Relaxed point defects in Be3ZnTe4 (P-43m)

Each is one defect in a periodic cell, named by the atoms that it adds and removes. Nearby atoms may have rearranged, and its site needn't be the most stable one. Unless it was free, the lattice is the bulk crystal's, which may come from another functional.

One interstitial H atom (Be18HTe24Zn6, charge +1), loosely relaxed in r2SCAN:
49
Lattice="-5.7775 -5.7775 5.7775 -5.7775 5.7775 5.7775 -5.7775 0 -11.5549" pbc="T T T"
Te -7.319 1.481 -7.245
Be -8.567 -2.833 -5.874
Zn -5.754 0.001 -5.769
Be -8.695 2.894 -5.757
Te -9.813 -4.501 -4.519
Te -7.275 -1.492 -4.283
Te -10.064 1.504 -4.281
H -10.616 -3.452 -3.434
Be -5.772 -2.883 -2.887
Be -8.665 0.023 -2.908
Be -2.892 -0.011 -2.887
Be -11.532 2.911 -2.91
Be -5.758 2.86 -2.872
Be -11.891 -2.574 -2.585
Te -7.274 -4.272 -1.5
Te -10.051 -1.478 -1.484
Te -4.28 -1.498 -1.497
Te -13.017 1.497 -1.545
Te -7.281 1.493 -1.498
Te -10.047 4.286 -1.506
Be -8.671 -2.909 0.018
Zn -11.561 0.029 0.027
Zn -5.786 -0.012 -0.001
Be -8.665 2.888 0.002
Te -10.048 -4.289 1.508
Te -13.013 -1.54 1.49
Te -7.292 -1.497 1.498
Te -1.517 -1.497 1.513
Te -10.052 1.508 1.507
Te -4.298 1.5 1.497
Te -7.283 4.276 1.5
Be -5.794 -2.878 2.881
Be -14.338 -0.079 2.929
Be -8.673 -0.001 2.893
Be -2.924 0.011 2.869
Be -5.797 2.88 2.881
Te -7.301 -4.255 4.27
Te -10.064 -1.498 4.28
Te -4.284 -1.498 4.273
Te -7.287 1.5 4.28
Te -4.282 4.275 4.265
Zn -5.887 5.713 5.698
Be -8.704 -2.897 5.779
Zn -11.562 -0.009 5.782
Zn -5.767 0.013 5.764
Be -8.679 2.888 5.776
Te -7.326 -1.451 7.257
Te -10.082 1.518 7.273
Be -8.712 0.044 8.655

One interstitial H atom (Be18HTe24Zn6, charge -1), loosely relaxed in r2SCAN:
49
Lattice="-5.7775 -5.7775 5.7775 -5.7775 5.7775 5.7775 -5.7775 0 -11.5549" pbc="T T T"
Te -7.285 -1.444 -10.037
Te -7.309 1.538 -7.279
Zn -5.765 0.078 -5.794
Be -8.686 2.913 -5.755
Be -8.071 -3.399 -5.14
Te -7.318 -1.296 -4.253
Te -10.104 1.541 -4.266
Te -10.101 -4.328 -4.186
Be -11.592 -2.862 -2.893
Be -11.602 2.914 -2.877
Be -2.89 0.033 -2.816
Be -8.726 0.088 -2.839
Te -10.048 -1.523 -1.527
Te -4.245 -1.482 -1.501
Te -13.038 1.477 -1.506
Te -7.294 1.547 -1.464
Te -7.365 -4.332 -1.439
Te -10.114 4.235 -1.434
Be -8.678 -2.859 0.022
Zn -11.516 -0.049 -0.036
Zn -5.722 0.004 -0.04
Be -8.669 2.912 0.05
H -12.958 1.618 1.444
Te -10.056 -4.238 1.526
Te -13.077 -1.482 1.519
Te -7.282 -1.452 1.474
Te -10.039 1.478 1.484
Te -4.289 1.559 1.48
Te -7.278 4.326 1.521
Be -12.151 2.416 2.336
Be -11.58 -2.864 2.9
Be -5.768 -2.788 2.881
Be -8.656 0.028 2.896
Be -2.964 0.034 2.887
Be -5.789 2.917 2.887
Be -14.535 -0.065 2.986
Te -4.266 -1.48 4.24
Te -7.256 -4.209 4.281
Te -10.051 -1.472 4.27
Te -7.283 1.541 4.283
Zn -5.737 0.002 5.698
Zn -5.792 -5.752 5.768
Be -8.662 -2.845 5.781
Zn -11.525 0.017 5.792
Be -8.664 2.973 5.774
Te -7.271 -1.442 7.259
Te -10.057 1.549 7.271
Be -8.688 0.033 8.66
Te -10.061 -1.47 10.057

One interstitial H atom (Be18HTe24Zn6, atomic moments summing to 0.6 μB), loosely relaxed in r2SCAN:
49
Lattice="-5.7775 -5.7775 5.7775 -5.7775 5.7775 5.7775 -5.7775 0 -11.5549" pbc="T T T"
Te -7.278 -1.476 -10.045
Te -10.059 -1.5 -7.262
Te -7.334 1.502 -7.221
Be -8.572 -2.871 -5.844
Zn -11.558 -0.002 -5.763
Zn -5.769 0.005 -5.782
Be -8.692 2.886 -5.752
Te -9.726 -4.557 -4.553
Te -7.269 -1.488 -4.273
Te -10.059 1.506 -4.273
H -11.06 -3.467 -3.555
Be -5.772 -2.874 -2.879
Be -8.676 0.008 -2.887
Be -2.868 0.005 -2.875
Be -5.741 2.849 -2.878
Be -11.526 2.911 -2.914
Be -11.813 -2.66 -2.689
Te -13.001 1.517 -1.556
Te -7.27 -4.269 -1.497
Te -10.055 -1.477 -1.476
Te -4.269 -1.488 -1.494
Te -7.277 1.495 -1.495
Te -10.039 4.29 -1.506
Be -8.674 -2.888 0.007
Zn -11.555 0.019 0.015
Zn -5.782 -0.008 0.001
Be -8.666 2.896 0.004
Te -10.033 -4.298 1.504
Te -12.989 -1.559 1.504
Te -7.293 -1.484 1.506
Te -10.062 1.518 1.511
Te -4.281 1.486 1.496
Te -7.271 4.28 1.502
Be -5.797 -2.862 2.897
Be -14.34 -0.069 2.899
Be -8.676 0.016 2.898
Be -2.904 0.013 2.905
Be -5.783 2.865 2.869
Te -4.284 4.242 4.234
Te -7.27 -4.259 4.3
Te -10.055 -1.498 4.282
Te -7.277 1.501 4.289
Zn -5.795 5.719 5.72
Be -8.683 -2.878 5.797
Zn -11.553 0.002 5.78
Be -8.666 2.903 5.788
Te -7.365 -1.415 7.281
Te -10.09 1.54 7.281
Be -8.719 0.059 8.66
